Relaxed structures: Pnma Ca2Si(011) on F-43m TiPtGe(110)

1 cell of Ca2Si(011) on 3 of TiPtGe(110), with [100] along [1-1-2]; the film is strained by +0.8% and −4.2% in the plane and +1.0% along its normal. The learned potential PET-MAD placed the film on the substrate, for up to three pairs of terminations. DFT then relaxed up to 6 Å on each side of the interface, with the rest of the substrate held and the rest of the film rigid, and the same atoms of each slab alone.

The interface (48 Ca, 33 Ge, 33 Pt, 24 Si and 33 Ti atoms), relaxed in r2SCAN+rVV10:
171
Lattice="4.1981 5.937 0 -8.3962 5.937 0 0 0 60.48" pbc="T T F"
Ge -4.197 2.986 6.713
Ge 0.001 2.986 6.713
Ge -4.197 8.923 6.713
Ti -4.196 5.911 6.805
Ti 0.002 5.911 6.805
Ti -4.196 11.848 6.805
Pt -2.098 4.435 6.878
Pt 2.1 4.435 6.878
Pt -2.098 10.372 6.878
Ti -2.098 2.956 8.834
Ti -6.296 8.893 8.834
Ti -2.098 8.893 8.834
Pt -0.002 1.472 8.87
Ge -6.296 5.959 8.873
Ge -2.098 5.959 8.873
Ge 2.1 5.959 8.873
Pt -4.2 7.409 8.87
Pt -0.002 7.409 8.87
Pt -6.299 4.459 10.939
Pt -2.101 4.459 10.939
Pt 2.098 4.459 10.939
Ti 0.001 0.004 10.954
Ge -4.198 2.973 10.954
Ge 0 2.973 10.954
Ti -4.197 5.941 10.954
Ti 0.001 5.941 10.954
Ge -4.198 8.91 10.954
Pt 0 1.484 13.038
Ti -2.099 2.969 13.038
Ti 2.099 2.969 13.038
Ge -6.297 5.937 13.038
Ge -2.099 5.937 13.038
Ge 2.099 5.937 13.038
Pt -4.198 7.421 13.038
Pt 0 7.421 13.038
Ti -2.099 8.905 13.038
Ti 0 0 15.137
Ge -4.198 2.969 15.137
Ge 0 2.969 15.137
Pt -6.297 4.453 15.137
Pt -2.099 4.453 15.137
Pt 2.099 4.453 15.137
Ti -4.198 5.937 15.137
Ti 0 5.937 15.137
Ge -4.198 8.905 15.137
Pt 0 1.484 17.236
Ti -2.099 2.969 17.236
Ti 2.099 2.969 17.236
Ge -6.297 5.937 17.236
Ge -2.099 5.937 17.236
Ge 2.099 5.937 17.236
Pt -4.198 7.421 17.236
Pt 0 7.421 17.236
Ti -2.099 8.905 17.236
Ti 0 0 19.335
Ge -4.198 2.969 19.335
Ge 0 2.969 19.335
Pt -6.297 4.453 19.335
Pt -2.099 4.453 19.335
Pt 2.099 4.453 19.335
Ti -4.198 5.937 19.335
Ti 0 5.937 19.335
Ge -4.198 8.905 19.335
Pt 0 1.484 21.434
Ti -2.099 2.969 21.434
Ti 2.099 2.969 21.434
Ge -6.297 5.937 21.434
Ge -2.099 5.937 21.434
Ge 2.099 5.937 21.434
Pt -4.198 7.421 21.434
Pt 0 7.421 21.434
Ti -2.099 8.905 21.434
Ge 0.003 3.006 23.485
Pt -2.097 4.447 23.527
Pt 2.088 4.485 23.54
Ti -4.203 5.883 23.483
Ge -4.216 8.905 23.516
Pt -2.105 10.348 23.542
Ti -4.198 11.855 23.498
Ti -0.012 5.967 23.576
Ge -0.001 8.878 23.576
Pt 0.017 1.501 25.497
Pt -4.226 7.337 25.506
Ti -2.089 2.948 25.626
Ti 2.096 3.012 25.618
Ge -6.315 5.894 25.604
Ge -2.098 5.938 25.626
Ge 2.091 5.95 25.677
Pt -0.011 7.42 25.745
Ti -2.139 8.868 25.687
Ge -4.379 8.762 27.55
Ge 0.125 3.004 27.629
Ti -4.305 5.801 27.601
Ti -8.329 6.021 27.556
Pt -2.089 4.483 27.657
Pt 2.196 4.58 27.878
Ti 0.009 5.91 27.89
Pt -2.221 10.359 27.851
Ge -0.011 8.908 27.971
Ca -2.649 7.68 29.39
Ca -1.511 1.645 29.47
Ca -6.357 7.741 29.713
Si -4.054 10.764 29.771
Si -0.015 7.41 30.248
Ca -2.286 4.546 30.407
Ca 1.662 5.132 31.214
Ca -1.53 9.882 31.271
Si -4.269 6.388 31.615
Si -0.157 3.029 31.758
Ca -1.489 6.407 32.937
Ca -7.675 6.492 32.9
Ca -2.652 2.58 33.339
Ca -4.692 8.8 33.336
Ca -4.478 5.465 34.442
Ca 0.481 3.632 34.5
Si 2.378 5.922 34.549
Si -1.837 8.864 34.549
Si -2.008 4.523 35.814
Si -6.193 7.521 35.814
Ca -0.1 6.855 35.928
Ca -3.55 10.874 35.93
Ca -1.109 1.836 37.037
Ca -3.36 7.571 37.032
Ca -4.585 3.987 37.612
Ca 1.857 4.197 37.611
Ca -1.401 4.911 38.718
Ca -6.341 6.832 38.719
Si 0.513 7.241 38.833
Si -3.702 10.183 38.833
Si 0.337 2.903 40.098
Si -3.873 5.842 40.098
Ca 2.981 6.256 40.213
Ca -1.965 8.174 40.212
Ca -2.975 3.155 41.321
Ca -5.225 8.89 41.316
Ca -6.45 5.306 41.896
Ca -0.008 5.516 41.894
Ca 0.19 2.214 43.002
Ca -3.267 6.23 43.002
Si 2.829 5.565 43.116
Si -1.352 8.56 43.116
Si -1.528 4.222 44.381
Si -5.739 7.161 44.381
Ca 1.116 7.575 44.497
Ca -3.831 9.493 44.495
Ca 1.306 4.272 45.6
Ca -4.84 4.474 45.604
Ca 0.081 0.688 46.179
Ca -1.873 6.835 46.178
Ca -1.676 3.533 47.286
Ca -5.132 7.549 47.285
Si 0.963 6.884 47.4
Si -3.218 9.879 47.4
Si 0.792 2.543 48.665
Si -3.393 5.541 48.665
Ca 2.7 4.875 48.779
Ca -0.75 8.894 48.781
Ca -0.605 5.586 49.94
Ca -6.721 5.839 49.939
Ca -1.65 2.064 50.395
Ca -3.751 8 50.398
Ca 1.605 3.154 51.61
Ca -3.696 4.562 51.613
Si 3.349 5.489 51.668
Si -1.119 8.077 51.67
Si -1.011 3.978 52.871
Si -5.345 6.758 52.865
Ca 0.861 6.369 53.072
Ca -2.78 10.132 53.075
Ca 0.205 1.436 53.865
Ca -2.547 6.458 53.871

The strained slab of Pnma Ca2Si(011) alone (48 Ca and 24 Si atoms), relaxed in r2SCAN+rVV10:
72
Lattice="4.1981 5.937 0 -8.3962 5.937 0 0 0 38.4" pbc="T T F"
Ca -1.299 1.009 6.959
Ca -2.723 7.902 6.959
Ca -2.49 4.239 7.711
Ca -6.165 7.95 7.712
Si 0.084 7.573 7.941
Si -4.251 10.346 7.943
Si -0.242 2.908 9.108
Si -4.16 6.274 9.109
Ca 1.524 5.237 9.199
Ca -1.568 9.77 9.197
Ca -7.808 6.33 10.408
Ca -1.512 6.331 10.406
Ca -2.76 2.575 10.862
Ca -4.683 8.759 10.86
Ca 0.404 3.49 12.036
Ca -4.493 5.471 12.037
Si 2.325 5.868 12.139
Si -1.89 8.81 12.139
Si -2.061 4.468 13.404
Si -6.246 7.467 13.404
Ca -0.153 6.8 13.518
Ca -3.603 10.82 13.52
Ca -1.162 1.782 14.627
Ca -3.413 7.517 14.623
Ca -4.638 3.933 15.203
Ca 1.804 4.142 15.201
Ca -1.454 4.856 16.308
Ca -6.394 6.777 16.309
Si 0.46 7.187 16.423
Si -3.755 10.129 16.423
Si 0.284 2.849 17.688
Si -3.927 5.787 17.688
Ca 2.928 6.202 17.804
Ca -2.018 8.119 17.802
Ca -3.028 3.1 18.911
Ca -5.278 8.836 18.906
Ca -6.503 5.252 19.486
Ca -0.061 5.461 19.485
Ca 0.137 2.159 20.593
Ca -3.32 6.175 20.592
Si 2.776 5.511 20.706
Si -1.405 8.506 20.706
Si -1.581 4.168 21.971
Si -5.792 7.106 21.971
Ca 1.063 7.521 22.087
Ca -3.884 9.438 22.085
Ca 1.253 4.218 23.19
Ca -4.893 4.42 23.194
Ca 0.028 0.634 23.77
Ca -1.926 6.78 23.768
Ca -1.729 3.478 24.876
Ca -5.185 7.494 24.875
Si 0.91 6.83 24.99
Si -3.271 9.825 24.99
Si 0.739 2.488 26.255
Si -3.446 5.487 26.255
Ca 2.647 4.82 26.369
Ca -0.803 8.84 26.371
Ca -0.658 5.531 27.53
Ca -6.774 5.785 27.53
Ca -1.703 2.01 27.985
Ca -3.804 7.945 27.988
Ca 1.552 3.1 29.2
Ca -3.749 4.508 29.203
Si 3.296 5.435 29.258
Si -1.172 8.022 29.26
Si -1.064 3.924 30.461
Si -5.398 6.704 30.455
Ca 0.808 6.314 30.662
Ca -2.833 10.077 30.665
Ca 0.152 1.381 31.456
Ca -2.6 6.403 31.461
